Relaxed surfaces of GeSn2PbTe4 (Cm)

Miller indices refer to the conventional cell with roughly a = 15.0 Å, b = 4.4 Å, c = 7.7 Å, beta = 99.9°. A slab's termination, or an adsorbate's site, needn't be the most stable one. Unless it was free, the lattice is the bulk crystal's, which may come from another functional.

A (31-1) slab (4 Ge, 4 Pb, 8 Sn and 16 Te atoms), relaxed in r2SCAN+rVV10 with the first 16 atoms held:
32
Lattice="8.8835 0 0 -4.3905 8.9916 0 0 0 24.1269" pbc="T T F"
Te 4.302 0.041 10.444
Sn 2.205 2.521 10.36
Te -0.073 4.602 10.428
Pb 2.264 6.943 10.436
Ge -2.124 7.095 10.368
Sn 6.723 2.451 10.463
Te 0.097 0.033 10.616
Te 4.497 4.526 10.57
Ge 0.062 0.293 13.518
Sn 0 4.711 13.511
Pb 4.451 0.141 13.586
Te 2.097 2.231 13.594
Sn 4.519 4.641 13.613
Te -2.277 6.793 13.578
Te 2.293 6.716 13.721
Te 6.777 2.223 13.766
Te 2.129 2.314 7.33
Te 2.085 6.734 7.324
Te 6.696 2.269 7.441
Sn 4.419 0.314 7.46
Pb 4.457 4.724 7.513
Te -2.103 6.775 7.536
Sn 0.01 0.263 7.61
Ge 0.005 4.923 7.639
Te 8.837 0.038 16.455
Ge 6.739 2.634 16.514
Te -0.103 4.497 16.593
Sn -2.188 7.03 16.557
Pb 2.241 2.461 16.651
Te 4.597 4.446 16.658
Sn 2.306 7.014 16.66
Te 0.069 8.984 16.727

A (010) slab (5 Ge, 5 Pb, 10 Sn and 20 Te atoms), relaxed in r2SCAN+rVV10:
40
Lattice="7.7029 0 0 -2.5004 14.7651 0 0 0 23.2702" pbc="T T F"
Te 2.304 1.849 7.212
Te 2.613 12.843 7.182
Te -0.165 5.669 7.346
Pb 2.716 7.575 7.259
Te 5.202 9.166 7.314
Sn 0.162 11.426 7.335
Sn 5.354 3.867 7.39
Ge 0.218 0.31 7.557
Pb 3.905 0.056 9.283
Sn 1.285 3.865 9.324
Te 3.864 5.595 9.336
Ge 6.4 7.564 9.268
Te 1.112 9.294 9.303
Sn 3.897 11.103 9.29
Te -1.369 13.072 9.418
Te 6.479 1.898 9.451
Ge 0.258 0.363 11.635
Te 2.407 1.869 11.635
Sn 5.359 3.923 11.635
Te -0.087 5.598 11.635
Pb 2.692 7.628 11.635
Te 5.176 9.186 11.635
Sn 0.134 11.368 11.635
Te 2.551 12.894 11.635
Te 6.479 1.898 13.819
Sn 1.285 3.865 13.946
Te 3.864 5.595 13.934
Te -1.369 13.072 13.852
Pb 3.905 0.056 13.988
Ge 6.4 7.564 14.002
Te 1.112 9.294 13.968
Sn 3.897 11.103 13.98
Ge 0.218 0.31 15.713
Sn 5.354 3.867 15.88
Te -0.165 5.669 15.925
Sn 0.162 11.426 15.935
Pb 2.716 7.575 16.011
Te 5.202 9.166 15.956
Te 2.304 1.849 16.058
Te 2.613 12.843 16.089

A (101) slab (4 Ge, 4 Pb, 8 Sn and 16 Te atoms), relaxed in r2SCAN+rVV10 with the first 16 atoms held:
32
Lattice="4.4251 0 0 0 17.9476 0 0 0 24.2837" pbc="T T F"
Te 2.213 10.992 10.379
Te 2.213 2.26 10.544
Te 2.213 6.48 10.454
Te 2.213 15.657 10.494
Sn 0 8.625 10.619
Pb 0 13.22 10.593
Sn 0 17.745 10.626
Ge 0 4.146 10.737
Te 0 4.208 13.547
Te 0 17.644 13.623
Te 0 8.872 13.662
Te 0 13.424 13.713
Sn 2.213 1.841 13.788
Pb 2.213 6.436 13.761
Sn 2.213 10.961 13.795
Ge 2.213 15.31 13.905
Pb 2.213 1.867 7.475
Sn 2.213 6.372 7.52
Te 0 13.205 7.464
Sn 2.213 15.21 7.525
Te 0 17.734 7.55
Te 0 8.95 7.562
Te 0 4.397 7.721
Ge 2.213 10.743 7.651
Ge 0 8.573 16.48
Sn 0 4.206 16.577
Sn 0 12.981 16.682
Te 2.213 15.44 16.699
Pb 0 17.581 16.669
Te 2.213 6.803 16.843
Te 2.213 10.943 16.765
Te 2.213 2.217 16.865

A (201) slab (3 Ge, 3 Pb, 6 Sn and 12 Te atoms), relaxed in r2SCAN+rVV10 with the first 8 atoms held:
24
Lattice="4.4251 0 0 2.2126 11.6043 0 0 0 28.2125" pbc="T T F"
Ge 4.425 5.787 12.111
Te 2.213 3.92 12.44
Sn 4.425 1.573 13.192
Te 4.425 11.132 13.635
Pb 2.213 8.815 14.395
Te 4.425 6.613 14.797
Sn 2.213 4.402 15.675
Te 4.425 2.294 16.102
Ge 2.232 11.4 7.447
Te 4.447 9.653 7.59
Sn 2.223 7.167 8.423
Te 4.441 5.202 8.721
Pb 2.223 2.998 9.545
Te 4.441 0.714 10.049
Sn 4.432 10.086 10.721
Te 2.226 7.973 11.246
Ge 2.184 0.085 17.077
Te 2.201 9.846 17.432
Sn 4.4 7.373 18.074
Te 2.198 5.398 18.485
Pb 4.402 2.933 19.116
Te 2.196 0.906 19.686
Sn 2.188 9.982 20.462
Te 4.403 8.059 20.898
